Relaxed crystal structures

NpBi3 (I4/mmm), relaxed in r2SCAN:
{"group": "I4/mmm", "cell": {"a": 4.665, "c": 11.186}, "sites": [["Np", "2a", 0, 0, 0], ["Bi", "2b", 0, 0, 0.5], ["Bi", "4d", 0, 0.5, 0.25]]}

NpBi3 (Pm-3m), relaxed in r2SCAN:
{"group": "Pm-3m", "cell": {"a": 4.94}, "sites": [["Np", "1a", 0, 0, 0], ["Bi", "3c", 0, 0.5, 0.5]]}

Mn6Fe7 (I4/mmm), relaxed in r2SCAN:
{"group": "I4/mmm", "cell": {"a": 2.919, "c": 38.271}, "sites": [["Fe", "2a", 0, 0, 0], ["Fe", "4e", 0, 0, 0.0777], ["Fe", "4e", 0, 0, 0.1553], ["Fe", "4e", 0, 0, 0.2327], ["Mn", "4e", 0, 0, 0.3059], ["Mn", "4e", 0, 0, 0.3835], ["Mn", "4e", 0, 0, 0.4612]]}

Mn6Fe7 (I4/mmm), relaxed in r2SCAN:
{"group": "I4/mmm", "cell": {"a": 2.947, "c": 38.684}, "sites": [["Fe", "2a", 0, 0, 0], ["Fe", "4e", 0, 0, 0.0714], ["Mn", "4e", 0, 0, 0.1449], ["Mn", "4e", 0, 0, 0.2277], ["Mn", "4e", 0, 0, 0.3158], ["Fe", "4e", 0, 0, 0.3942], ["Fe", "4e", 0, 0, 0.4646]]}

Mg4FeRh5 (P4/mmm), relaxed in r2SCAN:
{"group": "P4/mmm", "cell": {"a": 3.065, "c": 15.384}, "sites": [["Mg", "2g", 0, 0, 0.1975], ["Mg", "2g", 0, 0, 0.3987], ["Fe", "1a", 0, 0, 0], ["Rh", "1d", 0.5, 0.5, 0.5], ["Rh", "2h", 0.5, 0.5, 0.0921], ["Rh", "2h", 0.5, 0.5, 0.2972]]}
